Relaxed point defects in Hg2SiTe4 (I-4)

Each is one defect in a periodic cell, named by the atoms that it adds and removes. Nearby atoms may have rearranged, and its site needn't be the most stable one. Unless it was free, the lattice is the bulk crystal's, which may come from another functional.

One Hg vacancy (Hg15Si8Te32, charge -1, atomic moments summing to 0.6 μB), relaxed in r2SCAN+rVV10:
55
Lattice="-12.1837 0 0 0 -12.1837 0 -6.0919 -6.0919 12.0893" pbc="T T T"
Si -2.981 -9.189 0.034
Si -9.135 -9.155 0.082
Te -1.826 -1.353 1.375
Te -10.26 -10.79 1.577
Te -4.247 -10.73 1.636
Te -7.914 -7.488 1.556
Te -1.862 -7.53 1.594
Te -10.293 -4.641 1.62
Te -4.18 -4.633 1.614
Te -7.944 -1.454 1.558
Hg -12.15 -9.213 2.814
Hg -12.294 -3.015 2.808
Hg -6.102 -3.046 2.943
Hg -6.152 -9.152 2.975
Te -10.702 -13.369 4.423
Te -4.528 -13.359 4.452
Te -13.749 -10.979 4.457
Te -7.686 -11.027 4.467
Te -10.681 -7.27 4.456
Te -4.567 -7.262 4.469
Te -13.733 -4.886 4.47
Te -7.652 -4.91 4.461
Hg -9.132 -15.175 5.939
Hg -15.185 -9.084 6.002
Hg -9.128 -9.082 5.971
Hg -3.064 -3.045 6.023
Si -12.208 -12.183 6.059
Si -6.069 -12.15 6.07
Si -12.16 -6.056 6.088
Si -6.102 -6.083 6.088
Te -7.236 -13.792 7.631
Te -10.997 -10.594 7.61
Te -4.903 -10.546 7.649
Te -13.367 -13.781 7.669
Te -7.285 -7.672 7.673
Te -13.354 -7.632 7.681
Te -10.954 -4.454 7.653
Te -4.907 -4.515 7.667
Hg -15.286 -12.207 9.046
Hg -9.165 -12.237 8.98
Hg -9.079 -5.977 9.115
Hg -15.343 -6.205 9.166
Te -10.738 -7.961 10.447
Te -13.718 -16.394 10.497
Te -16.83 -14.091 10.549
Te -10.646 -14.131 10.505
Te -13.665 -10.34 10.501
Te -7.639 -10.34 10.481
Te -16.903 -7.937 10.668
Te -7.435 -16.834 11.002
Hg -12.109 -12.174 12.021
Hg -6.072 -12.137 12.037
Hg -12.175 -6.059 12.006
Si -15.249 -9.136 12.071
Si -9.168 -9.111 12.078

One Si vacancy (Hg16Si7Te32, charge -4), loosely relaxed in r2SCAN+rVV10:
55
Lattice="-12.1837 0 0 0 -12.1837 0 -6.0919 -6.0919 12.0893" pbc="T T T"
Hg -0.006 -12.157 0.013
Si -9.154 -9.185 0.044
Si -3.083 -9.125 0.027
Si -9.114 -3.033 0.043
Si -3.04 -3.01 0.035
Te -7.927 -7.571 1.571
Te -1.854 -7.554 1.577
Te -10.274 -4.655 1.613
Te -4.234 -4.634 1.595
Te -1.855 -1.471 1.646
Te -7.94 -1.438 1.62
Te -10.323 -10.733 1.675
Te -4.178 -10.744 1.657
Hg -6.144 -9.233 3.008
Hg -6.063 -3.005 3.026
Hg -12.411 -9.298 3.12
Hg -12.02 -2.968 3.095
Te -10.667 -7.257 4.417
Te -13.754 -4.93 4.433
Te -4.51 -13.347 4.518
Te -7.709 -11.012 4.533
Te -4.591 -7.286 4.476
Te -7.628 -4.924 4.473
Te -10.888 -13.224 4.632
Te -13.501 -11.195 4.722
Hg -9.147 -15.035 5.71
Hg -3.029 -9.313 5.728
Hg -15.029 -15.184 6.126
Si -6.105 -12.191 6.102
Hg -9.272 -9.082 6.144
Si -12.191 -6.098 6.05
Si -6.082 -6.079 6.097
Te -11.025 -10.613 7.548
Te -13.293 -13.687 7.601
Te -13.334 -7.747 7.612
Te -4.9 -4.461 7.627
Te -11.027 -4.445 7.567
Te -7.271 -13.806 7.661
Te -4.928 -10.594 7.656
Te -7.224 -7.686 7.678
Hg -15.266 -12.385 8.885
Hg -9.156 -12.028 8.861
Hg -15.157 -6.083 8.907
Hg -9.249 -6.13 8.905
Te -7.671 -16.465 10.518
Te -13.66 -16.378 10.505
Te -10.659 -14.017 10.458
Te -13.769 -10.345 10.473
Te -10.738 -7.995 10.502
Te -16.74 -7.896 10.536
Te -16.855 -14.107 10.578
Te -7.551 -10.272 10.554
Hg -12.153 -18.246 12.038
Hg -12.178 -12.157 11.963
Hg -18.262 -12.149 12.065

One Si vacancy (Hg16Si7Te32, charge -2, atomic moments summing to 1.2 μB), relaxed in r2SCAN+rVV10:
55
Lattice="-12.1837 0 0 0 -12.1837 0 -6.0919 -6.0919 12.0893" pbc="T T T"
Si -9.16 -9.142 0.03
Si -3.074 -9.131 0.022
Si -9.133 -3.044 0.031
Si -3.027 -3.028 0.041
Te -4.192 -10.75 1.648
Te -10.346 -10.711 1.64
Te -7.943 -7.547 1.576
Te -1.843 -7.539 1.559
Te -10.316 -4.641 1.606
Te -4.217 -4.637 1.612
Te -1.815 -1.464 1.624
Te -7.984 -1.439 1.629
Hg -6.18 -9.241 2.974
Hg -6.043 -2.98 2.99
Hg -12.362 -9.22 3.076
Hg -12.07 -3.005 3.113
Te -4.597 -7.298 4.432
Te -10.648 -7.231 4.427
Te -13.768 -4.949 4.441
Te -7.612 -4.908 4.438
Te -4.473 -13.314 4.51
Te -7.742 -11.056 4.52
Te -10.968 -13.379 4.883
Te -13.339 -11 4.927
Hg -3.046 -9.207 5.809
Hg -9.132 -3.006 5.856
Hg -15.102 -15.209 6.084
Si -6.1 -12.196 6.09
Hg -9.226 -9.093 6.066
Si -12.192 -6.099 6.065
Si -6.086 -6.092 6.064
Te -13.186 -13.856 7.574
Te -4.908 -10.596 7.64
Te -11.148 -10.47 7.552
Te -7.232 -7.711 7.647
Te -10.989 -4.519 7.634
Te -4.919 -4.475 7.617
Te -7.264 -13.805 7.67
Te -13.371 -7.688 7.655
Hg -9.248 -12.083 8.722
Hg -15.151 -12.331 8.765
Hg -9.172 -6.157 8.985
Hg -15.222 -6.076 8.981
Te -13.677 -16.385 10.512
Te -7.633 -16.428 10.504
Te -16.778 -14.042 10.497
Te -10.666 -14.018 10.474
Te -13.744 -10.342 10.48
Te -7.636 -10.322 10.491
Te -10.728 -7.983 10.532
Te -16.778 -7.939 10.513
Hg -12.166 -12.151 11.983
Hg -6.076 -12.143 11.998
Hg -12.189 -18.251 12.057
Hg -6.083 -18.246 12.05

One Si vacancy (Hg16Si7Te32, charge -3, atomic moments summing to 0.6 μB), relaxed in r2SCAN+rVV10:
55
Lattice="-12.1837 0 0 0 -12.1837 0 -6.0919 -6.0919 12.0893" pbc="T T T"
Si -9.171 -9.169 0.047
Si -3.087 -9.132 0.026
Si -3.054 -3.043 0.003
Si -9.136 -3.042 0.053
Te -4.208 -10.766 1.627
Te -7.952 -7.555 1.584
Te -1.845 -7.593 1.604
Te -10.324 -4.66 1.599
Te -4.227 -4.652 1.588
Te -7.942 -1.451 1.629
Te -1.851 -1.484 1.584
Te -10.334 -10.729 1.668
Hg -6.141 -9.215 2.965
Hg -6.019 -2.992 3.019
Hg -12.118 -3.009 3.086
Hg -12.434 -9.336 3.178
Te -10.674 -7.239 4.423
Te -7.605 -4.915 4.443
Te -10.756 -13.29 4.486
Te -4.455 -13.308 4.522
Te -7.698 -11.011 4.522
Te -4.567 -7.323 4.477
Te -13.781 -4.919 4.459
Te -13.215 -11.185 5.073
Hg -2.961 -9.311 5.748
Hg -9.159 -2.911 5.763
Si -6.084 -12.178 6.095
Hg -9.214 -9.08 6.06
Si -12.177 -6.055 6.061
Si -6.08 -6.099 6.067
Hg -15.022 -15.153 6.155
Te -7.271 -13.818 7.635
Te -11.102 -10.46 7.58
Te -4.916 -4.468 7.602
Te -10.996 -4.412 7.576
Te -13.262 -13.7 7.662
Te -4.929 -10.582 7.656
Te -7.242 -7.69 7.665
Te -13.342 -7.642 7.654
Hg -9.236 -12.117 8.728
Hg -15.266 -12.35 8.883
Hg -9.226 -6.109 8.919
Hg -15.222 -6.054 8.981
Te -13.673 -16.378 10.519
Te -7.663 -16.44 10.504
Te -10.689 -14.021 10.474
Te -13.776 -10.339 10.486
Te -7.626 -10.343 10.493
Te -10.735 -7.984 10.479
Te -16.773 -7.924 10.534
Te -16.848 -14.098 10.55
Hg -12.203 -12.157 11.983
Hg -6.114 -12.169 12.044
Hg -12.213 -6.102 12.027
Hg -6.085 -18.226 12.068

One Si vacancy (Hg16Si7Te32, charge -1, atomic moments summing to 0.6 μB), loosely relaxed in r2SCAN+rVV10:
55
Lattice="-12.1837 0 0 0 -12.1837 0 -6.0919 -6.0919 12.0893" pbc="T T T"
Si -3.089 -9.137 0.022
Si -9.173 -3.067 0.035
Si -9.194 -9.145 0.074
Te -10.385 -4.696 1.544
Te -4.2 -10.786 1.621
Te -1.861 -7.587 1.614
Te -7.969 -7.537 1.605
Te -4.213 -4.655 1.597
Te -1.83 -1.516 1.557
Te -10.372 -10.72 1.684
Te -8.004 -1.491 1.666
Hg -6.125 -9.198 2.937
Hg -5.95 -2.935 3.018
Hg -12.09 -3.01 3.086
Hg -12.36 -9.203 3.205
Te -10.657 -7.18 4.427
Te -7.513 -4.96 4.368
Te -13.772 -4.892 4.433
Te -4.395 -13.269 4.529
Te -7.691 -11.016 4.495
Te -4.514 -7.352 4.46
Te -10.703 -13.429 4.67
Te -13.088 -11.001 5.236
Hg -9.058 -3.134 5.817
Hg -15.12 -9.172 5.937
Hg -9.141 -9.027 5.986
Si -6.058 -12.15 6.077
Si -6.046 -6.133 6.051
Si -12.2 -6.021 6.062
Hg -15.047 -15.176 6.161
Te -11.294 -10.355 7.416
Te -7.274 -13.783 7.614
Te -10.944 -4.454 7.602
Te -4.961 -4.442 7.58
Te -13.178 -13.853 7.676
Te -4.874 -10.584 7.656
Te -7.23 -7.721 7.663
Te -13.399 -7.53 7.705
Hg -9.432 -12.205 8.523
Hg -15.174 -12.362 8.832
Hg -9.174 -6.127 8.99
Hg -15.354 -6.009 9.072
Te -7.76 -10.427 10.377
Te -7.637 -16.409 10.498
Te -16.802 -14.073 10.506
Te -10.722 -14.031 10.486
Te -13.766 -10.328 10.477
Te -16.835 -7.951 10.527
Te -10.742 -7.98 10.487
Te -13.712 -16.418 10.571
Hg -6.188 -12.186 11.961
Hg -12.216 -12.143 11.999
Hg -6.095 -18.21 12.061
Si -9.148 -9.168 12.067
Hg -12.246 -6.134 12.084

One interstitial Te atom (Hg16Si8Te33, charge -2), relaxed in r2SCAN+rVV10:
57
Lattice="-12.1837 0 0 0 -12.1837 0 -6.0919 -6.0919 12.0893" pbc="T T T"
Hg -6.102 -12.195 0.081
Si -9.129 -9.128 0.139
Si -3.354 -3.281 0.153
Hg -11.283 -0.552 0.691
Te -10.134 -4.884 1.527
Te -4.115 -10.777 1.595
Te -1.986 -7.494 1.586
Te -4.541 -4.942 1.638
Te -8.03 -1.532 1.583
Te -7.905 -7.602 1.694
Te -10.146 -10.52 1.932
Te -2.328 -2.126 2.083
Hg -11.584 -2.605 2.464
Hg -12.404 -9.17 2.951
Hg -5.928 -9.191 2.97
Hg -6.232 -3.145 2.999
Te -13.452 -4.724 4.344
Te -4.646 -13.423 4.501
Te -13.768 -11.118 4.527
Te -7.564 -11.018 4.496
Te -10.722 -7.33 4.474
Te -4.489 -7.232 4.57
Te -7.742 -4.96 4.632
Te -10.507 -13.296 4.768
Hg -9.126 -9.169 5.935
Hg -2.999 -3.145 5.871
Hg -15.217 -9.196 6.052
Si -12.243 -6.095 6.058
Si -12.177 -12.173 6.21
Si -6.097 -12.209 6.174
Si -6.09 -6.113 6.151
Hg -9.14 -15.258 6.257
Te -13.404 -13.823 7.688
Te -4.906 -10.612 7.725
Te -11.004 -10.489 7.705
Te -7.238 -7.776 7.702
Te -13.372 -7.689 7.672
Te -11.085 -4.573 7.73
Te -4.877 -4.479 7.656
Te -7.237 -13.77 7.833
Hg -9.291 -6.34 8.918
Hg -15.338 -12.326 9.115
Hg -9.228 -12.194 9.054
Hg -15.302 -6.161 9.073
Te -7.724 -16.225 10.276
Te -10.843 -14.089 10.438
Te -13.617 -10.472 10.381
Te -16.721 -8.177 10.422
Te -13.752 -16.467 10.602
Te -16.866 -14.158 10.619
Te -7.733 -10.31 10.628
Te -10.923 -8.087 10.587
Si -9.204 -15.165 12.017
Hg -12.358 -12.353 11.995
Si -15.123 -9.331 12.011
Te -7.85 -6.336 12.046
Hg -6.128 -12.15 12.078

One interstitial Te atom (Hg16Si8Te33, charge -1, atomic moments summing to 0.6 μB), relaxed in r2SCAN+rVV10:
57
Lattice="-12.1837 0 0 0 -12.1837 0 -6.0919 -6.0919 12.0893" pbc="T T T"
Hg -6.106 -12.179 0.049
Te -1.712 -0.184 0.044
Si -9.127 -9.131 0.119
Si -3.328 -3.306 0.16
Hg -11.243 -0.548 0.674
Te -4.168 -10.745 1.605
Te -1.956 -7.517 1.591
Te -10.19 -4.807 1.558
Te -7.984 -1.558 1.575
Te -7.961 -7.554 1.679
Te -4.521 -4.945 1.657
Te -10.105 -10.546 1.935
Te -2.336 -2.092 2.108
Hg -11.764 -2.716 2.581
Hg -12.373 -9.199 2.953
Hg -5.973 -9.129 2.969
Hg -6.203 -3.155 3.048
Te -13.501 -4.782 4.379
Te -4.649 -13.419 4.529
Te -13.8 -11.111 4.499
Te -7.559 -11.002 4.5
Te -10.72 -7.335 4.477
Te -10.534 -13.3 4.645
Te -4.492 -7.235 4.575
Te -7.737 -4.982 4.614
Hg -9.118 -9.15 5.945
Hg -3.011 -3.143 5.899
Hg -15.225 -9.192 6.051
Si -12.234 -6.116 6.076
Hg -9.158 -15.258 6.182
Si -12.197 -12.184 6.151
Si -6.119 -12.207 6.181
Si -6.095 -6.119 6.16
Te -13.382 -13.837 7.662
Te -4.907 -10.623 7.727
Te -11.009 -10.53 7.661
Te -7.24 -7.777 7.718
Te -13.362 -7.715 7.683
Te -11.082 -4.553 7.71
Te -4.89 -4.484 7.669
Te -7.278 -13.792 7.8
Hg -9.265 -6.287 8.913
Hg -15.289 -6.165 9.041
Hg -15.302 -12.317 9.078
Hg -9.227 -12.196 9.058
Te -7.712 -16.225 10.297
Te -10.839 -14.083 10.446
Te -13.598 -10.465 10.394
Te -16.698 -8.179 10.442
Te -13.748 -16.461 10.583
Te -16.845 -14.138 10.601
Te -7.715 -10.314 10.628
Te -10.85 -8.065 10.601
Si -9.207 -15.163 12.025
Hg -12.341 -12.344 12.006
Si -15.101 -9.323 12.018
Hg -6.128 -12.179 12.062

One interstitial Hg atom (Hg17Si8Te32, charge +2), relaxed in r2SCAN+rVV10:
57
Lattice="-12.1837 0 0 0 -12.1837 0 -6.0919 -6.0919 12.0893" pbc="T T T"
Si -9.178 -9.165 0.021
Si -3.064 -9.179 0.009
Si -9.116 -3.019 0.013
Si -3.033 -2.998 0.002
Te -1.514 -7.716 1.406
Te -4.593 -4.446 1.395
Te -10.282 -10.798 1.621
Te -4.181 -10.775 1.63
Te -8.021 -7.53 1.581
Te -10.23 -4.659 1.614
Te -7.97 -1.385 1.559
Te -1.894 -1.42 1.61
Hg -6.264 -9.329 2.749
Hg -12.047 -2.909 2.763
Hg -3.049 -6.063 3.031
Hg -12.064 -9.292 3.181
Hg -6.26 -2.89 3.193
Te -10.595 -13.349 4.489
Te -4.538 -13.293 4.498
Te -13.757 -11.075 4.505
Te -7.708 -11.028 4.495
Te -10.628 -7.245 4.469
Te -7.66 -4.948 4.471
Te -4.72 -7.603 4.643
Te -13.558 -4.588 4.672
Hg -9.102 -9.098 6.03
Hg -9.14 -3.051 6.028
Si -12.144 -12.199 6.107
Si -6.127 -12.164 6.107
Si -12.16 -6.143 6.128
Si -6.094 -6.056 6.115
Hg -3.125 -15.046 6.179
Hg -15.119 -9.266 6.166
Te -10.989 -10.553 7.644
Te -13.285 -13.772 7.741
Te -7.26 -13.815 7.671
Te -4.953 -10.597 7.703
Te -13.341 -7.71 7.72
Te -7.24 -7.681 7.689
Te -11.004 -4.513 7.666
Te -4.9 -4.483 7.68
Hg -15.251 -12.211 8.994
Hg -9.144 -12.194 8.965
Hg -9.139 -6.108 9.009
Hg -15.238 -6.106 9.057
Te -13.719 -10.287 10.449
Te -13.682 -16.383 10.507
Te -7.6 -16.422 10.495
Te -16.797 -14.09 10.461
Te -10.677 -14.081 10.476
Te -7.621 -10.292 10.488
Te -16.814 -7.971 10.512
Te -10.695 -7.95 10.485
Hg -12.372 -12.326 11.827
Hg -18.082 -12.015 11.86
Hg -12.168 -6.069 11.994
Hg -6.076 -6.066 12.025

One interstitial Si atom (Hg16Si9Te32, charge +4), relaxed in r2SCAN+rVV10:
57
Lattice="-12.1837 0 0 0 -12.1837 0 -6.0919 -6.0919 12.0893" pbc="T T T"
Si -9.196 -9.167 0.031
Si -3.154 -9.15 0.036
Si -9.104 -3.009 0.03
Si -2.951 -3.035 0.026
Te -1.618 -7.591 1.533
Te -4.468 -4.569 1.543
Te -10.329 -10.798 1.607
Te -4.18 -10.801 1.64
Te -8.058 -7.539 1.622
Te -7.928 -1.381 1.553
Te -1.902 -1.395 1.611
Te -10.205 -4.648 1.653
Hg -6.307 -9.398 2.658
Hg -12.033 -2.859 2.694
Si -3.033 -6.089 3.047
Hg -12.022 -9.294 3.249
Hg -6.297 -2.874 3.259
Te -10.587 -13.391 4.49
Te -4.542 -13.256 4.453
Te -13.746 -11.108 4.459
Te -7.725 -10.996 4.509
Te -4.586 -7.506 4.516
Te -10.599 -7.244 4.481
Te -7.678 -4.953 4.465
Te -13.687 -4.698 4.564
Si -12.135 -12.211 6.085
Si -6.135 -12.154 6.087
Hg -9.093 -9.09 6.082
Si -12.201 -6.231 6.113
Si -6.045 -5.971 6.083
Hg -9.133 -3.057 6.061
Hg -3.199 -14.973 6.195
Hg -15.054 -9.346 6.177
Te -11.01 -10.558 7.647
Te -7.161 -7.64 7.642
Te -11.07 -4.54 7.616
Te -13.308 -13.793 7.7
Te -7.237 -13.813 7.674
Te -4.94 -10.573 7.666
Te -13.374 -7.741 7.747
Te -4.879 -4.46 7.704
Hg -9.148 -12.202 8.91
Hg -15.249 -12.203 8.998
Hg -9.139 -6.109 8.99
Hg -15.236 -6.101 9.111
Te -13.682 -16.367 10.516
Te -7.64 -16.356 10.539
Te -16.828 -14.08 10.486
Te -10.702 -14.055 10.469
Te -13.692 -10.291 10.482
Te -7.604 -10.313 10.462
Te -16.813 -7.981 10.521
Te -10.66 -8.017 10.524
Hg -12.453 -12.392 11.829
Hg -17.98 -11.918 11.82
Hg -12.154 -6.082 11.949
Hg -6.092 -6.054 11.983

One interstitial Si atom (Hg16Si9Te32, charge +3, atomic moments summing to 0.6 μB), relaxed in r2SCAN+rVV10:
57
Lattice="-12.1837 0 0 0 -12.1837 0 -6.0919 -6.0919 12.0893" pbc="T T T"
Si -9.183 -9.169 0.027
Si -2.975 -3.052 0.042
Si -9.104 -3.026 0.04
Te -1.608 -7.666 1.362
Te -10.326 -10.785 1.613
Te -4.162 -10.797 1.613
Te -8.034 -7.54 1.61
Te -10.229 -4.659 1.648
Te -4.446 -4.583 1.557
Te -7.936 -1.4 1.573
Te -1.893 -1.409 1.613
Hg -6.254 -9.364 2.694
Hg -12.031 -2.869 2.745
Si -2.923 -6.102 3.088
Hg -12.094 -9.243 3.151
Hg -6.265 -2.902 3.242
Te -10.583 -13.354 4.501
Te -4.546 -13.265 4.471
Te -13.75 -11.068 4.464
Te -7.711 -10.992 4.488
Te -4.646 -7.466 4.549
Te -10.658 -7.23 4.466
Te -7.694 -4.939 4.478
Te -13.649 -4.548 4.674
Hg -9.128 -9.087 6.029
Hg -9.154 -15.232 6.066
Si -12.148 -12.185 6.089
Si -6.137 -12.146 6.089
Hg -15.104 -9.275 6.134
Si -12.21 -6.161 6.121
Si -6.097 -5.998 6.11
Hg -3.213 -14.964 6.248
Te -11.005 -10.541 7.641
Te -7.208 -7.675 7.633
Te -13.296 -13.762 7.718
Te -7.245 -13.801 7.671
Te -4.928 -10.575 7.666
Te -13.367 -7.725 7.725
Te -11.035 -4.542 7.658
Te -4.912 -4.473 7.719
Hg -9.145 -12.183 8.933
Hg -15.244 -12.188 9.009
Hg -9.167 -6.176 9.01
Hg -15.236 -6.103 9.086
Te -10.684 -14.073 10.438
Te -7.621 -16.453 10.452
Te -13.68 -16.39 10.52
Te -16.803 -14.09 10.467
Te -13.683 -10.301 10.499
Te -7.601 -10.307 10.476
Te -16.792 -7.983 10.525
Te -10.698 -8.046 10.542
Hg -12.388 -12.386 11.847
Hg -18.019 -11.976 11.837
Si -9.189 -15.311 12.037
Hg -12.155 -6.094 11.98
Hg -6.081 -6.069 12.001

Te in place of one Hg atom (Hg15Si8Te33, charge +2), relaxed in r2SCAN+rVV10:
56
Lattice="-12.1837 0 0 0 -12.1837 0 -6.0919 -6.0919 12.0893" pbc="T T T"
Si -9.082 -9.149 0.01
Si -3.044 -3.105 0.009
Si -9.14 -2.996 0.026
Si -3.076 -9.136 0.057
Te -10.231 -10.882 1.558
Te -4.222 -10.748 1.625
Te -7.944 -7.545 1.581
Te -4.189 -4.724 1.605
Te -10.272 -4.618 1.617
Te -1.883 -1.485 1.562
Te -7.943 -1.4 1.598
Te -1.854 -7.479 1.651
Hg -12.202 -3.062 2.948
Hg -6.113 -9.154 2.979
Te -12.156 -9.209 3.082
Hg -6.071 -3.073 3.145
Te -10.693 -13.343 4.45
Te -14.06 -11.209 4.436
Te -4.452 -13.34 4.51
Te -7.64 -11.032 4.474
Te -4.593 -7.239 4.459
Te -10.382 -7.014 4.486
Te -13.73 -4.917 4.468
Te -7.752 -4.903 4.512
Si -12.29 -12.232 6.045
Hg -9.106 -9.142 5.999
Hg -3.074 -9.057 6.014
Hg -9.164 -15.114 6.059
Si -6.061 -12.15 6.096
Si -6.142 -6.108 6.094
Si -12.12 -6.015 6.069
Hg -15.213 -3.105 6.058
Te -11.079 -10.572 7.546
Te -13.28 -7.708 7.587
Te -13.383 -13.805 7.703
Te -7.216 -13.774 7.671
Te -4.903 -10.539 7.661
Te -7.287 -7.708 7.694
Te -4.945 -4.507 7.651
Te -11.009 -4.433 7.696
Hg -9.188 -12.172 8.904
Hg -15.196 -6.114 8.929
Hg -15.265 -12.183 9.039
Hg -9.169 -6.093 9.034
Te -13.646 -16.43 10.492
Te -7.605 -16.356 10.527
Te -16.795 -14.103 10.525
Te -10.681 -14.008 10.54
Te -7.603 -10.354 10.475
Te -13.702 -10.275 10.496
Te -10.697 -8.013 10.491
Te -16.774 -7.942 10.474
Hg -6.19 -6.153 11.933
Hg -18.146 -12.091 11.965
Hg -12.214 -12.126 12.004
Hg -12.129 -6.108 12.004

Te in place of one Hg atom (Hg15Si8Te33, charge +1, atomic moments summing to 0.6 μB), relaxed in r2SCAN+rVV10:
56
Lattice="-12.1837 0 0 0 -12.1837 0 -6.0919 -6.0919 12.0893" pbc="T T T"
Si -3.079 -9.081 0.041
Si -9.142 -3.041 0.02
Te -10.179 -10.886 1.513
Te -4.223 -10.731 1.598
Te -7.944 -7.515 1.561
Te -1.895 -7.525 1.633
Te -10.313 -4.661 1.584
Te -4.203 -4.675 1.596
Te -7.918 -1.481 1.592
Te -1.879 -1.463 1.551
Hg -6.12 -9.149 2.944
Hg -12.2 -3.066 2.916
Hg -6.055 -3.083 3.099
Te -11.852 -9.465 3.423
Te -10.693 -13.357 4.449
Te -14.017 -11.181 4.45
Te -4.603 -7.227 4.444
Te -4.495 -13.333 4.481
Te -7.655 -11.008 4.471
Te -10.395 -7.019 4.534
Te -13.732 -4.919 4.453
Te -7.721 -4.873 4.51
Hg -9.065 -9.11 6.041
Hg -3.09 -9.044 5.995
Hg -3.033 -3.076 6.011
Hg -9.174 -15.131 6.056
Si -12.288 -12.241 6.052
Si -6.079 -12.154 6.08
Si -6.129 -6.08 6.093
Si -12.141 -6.015 6.076
Te -11.072 -10.571 7.539
Te -4.899 -10.551 7.641
Te -13.309 -7.7 7.594
Te -4.926 -4.475 7.639
Te -13.388 -13.822 7.693
Te -7.243 -13.757 7.669
Te -7.237 -7.679 7.723
Te -11.025 -4.442 7.704
Hg -9.2 -12.153 8.94
Hg -15.223 -6.111 8.939
Hg -15.264 -12.194 9.034
Hg -9.151 -6.076 9.03
Te -13.666 -16.434 10.497
Te -7.614 -16.34 10.516
Te -16.819 -14.068 10.514
Te -10.717 -14.02 10.487
Te -13.702 -10.286 10.472
Te -7.597 -10.338 10.478
Te -10.704 -7.986 10.473
Te -16.78 -7.949 10.488
Hg -6.168 -6.103 11.939
Hg -12.173 -12.115 11.989
Hg -12.151 -6.114 12.026
Si -15.197 -15.203 12.077
Hg -6.132 -12.194 12.053
Si -9.145 -9.165 12.081

Te in place of one Si atom (Hg16Si7Te33, charge +2), relaxed in r2SCAN+rVV10:
56
Lattice="-12.1837 0 0 0 -12.1837 0 -6.0919 -6.0919 12.0893" pbc="T T T"
Si -9.132 -3.032 0.023
Si -3.01 -9.089 0.058
Hg -12.185 -5.962 0.086
Hg -5.852 -0.17 0.074
Te -7.964 -7.463 1.544
Te -1.89 -1.423 1.537
Te -10.237 -10.7 1.561
Te -1.888 -7.472 1.645
Te -4.205 -4.63 1.598
Te -7.932 -1.401 1.576
Te -4.203 -10.669 1.673
Te -10.242 -4.618 1.678
Hg -12.151 -9.095 2.869
Hg -12.282 -3.098 2.887
Hg -6.189 -9.1 2.978
Hg -6.07 -3.037 2.991
Te -10.523 -13.414 4.24
Te -13.86 -10.954 4.216
Te -4.567 -7.228 4.422
Te -7.655 -4.946 4.41
Te -7.643 -11.02 4.486
Te -10.62 -7.303 4.466
Te -13.768 -4.876 4.512
Te -4.486 -13.419 4.555
Hg -3.051 -9.094 5.907
Hg -9.082 -3.046 5.93
Hg -9.084 -9.118 6.025
Si -12.165 -6.092 6.044
Te -12.238 -12.271 6.115
Si -6.064 -12.189 6.09
Si -6.125 -6.114 6.054
Hg -15.252 -15.283 6.18
Te -7.297 -13.781 7.646
Te -4.813 -10.606 7.62
Te -13.355 -7.709 7.614
Te -10.933 -4.508 7.592
Te -7.201 -7.75 7.664
Te -5.047 -4.505 7.675
Te -10.949 -10.408 7.845
Te -13.52 -14.339 8.303
Hg -15.349 -6.189 8.836
Hg -9.06 -6.093 8.954
Hg -15.313 -12.295 9.097
Hg -9.109 -12.183 9.083
Te -13.816 -16.341 10.409
Te -10.651 -8.022 10.386
Te -7.608 -16.399 10.528
Te -10.689 -14.05 10.55
Te -13.726 -10.311 10.485
Te -7.521 -10.3 10.504
Te -16.8 -7.946 10.536
Te -17.014 -14.001 10.584
Hg -18.246 -18.222 12.044
Hg -12.153 -12.106 12.005
Si -15.321 -15.08 12.07
Si -9.114 -9.163 12.073

Te in place of one Si atom (Hg16Si7Te33, charge +1, atomic moments summing to 0.6 μB), relaxed in r2SCAN+rVV10:
56
Lattice="-12.1837 0 0 0 -12.1837 0 -6.0919 -6.0919 12.0893" pbc="T T T"
Si -9.163 -9.11 0.009
Si -3.043 -9.113 0.068
Si -9.174 -3.056 0.065
Te -1.903 -1.464 1.547
Te -10.298 -10.735 1.593
Te -7.96 -7.533 1.575
Te -1.879 -7.5 1.63
Te -10.275 -4.723 1.627
Te -4.225 -4.662 1.59
Te -7.969 -1.449 1.646
Te -4.193 -10.733 1.665
Hg -12.241 -3.131 2.85
Hg -12.188 -9.131 2.928
Hg -6.132 -9.143 2.968
Hg -6.084 -3.08 2.993
Te -10.405 -13.494 4.062
Te -13.856 -11.019 4.286
Te -4.542 -7.264 4.449
Te -7.627 -4.992 4.442
Te -4.556 -13.376 4.515
Te -7.684 -10.967 4.524
Te -10.639 -7.304 4.485
Te -13.776 -4.873 4.481
Hg -3.019 -9.125 5.94
Hg -9.084 -3.049 5.879
Si -12.191 -6.073 6.045
Hg -15.236 -15.217 6.087
Te -12.06 -12.254 6.107
Si -6.11 -12.173 6.096
Hg -9.109 -9.084 6.112
Si -6.069 -6.111 6.084
Te -7.322 -13.783 7.648
Te -4.885 -10.564 7.626
Te -13.384 -7.662 7.635
Te -10.978 -4.449 7.569
Te -7.203 -7.689 7.712
Te -4.961 -4.479 7.661
Te -13.465 -14.021 8.004
Te -10.938 -10.255 8.008
Hg -9.127 -6.049 8.941
Hg -9.139 -12.151 9.038
Hg -15.28 -6.088 9.01
Hg -15.319 -12.2 9.061
Te -10.675 -7.986 10.431
Te -13.691 -16.399 10.5
Te -7.624 -16.392 10.531
Te -16.875 -14.084 10.521
Te -10.69 -14.049 10.534
Te -13.728 -10.293 10.529
Te -7.514 -10.327 10.525
Te -16.8 -7.953 10.538
Hg -12.194 -12.159 12.009
Hg -6.103 -6.063 12.033
Hg -18.266 -12.188 12.083
Si -9.128 -9.19 12.074
Hg -12.153 -6.128 12.061
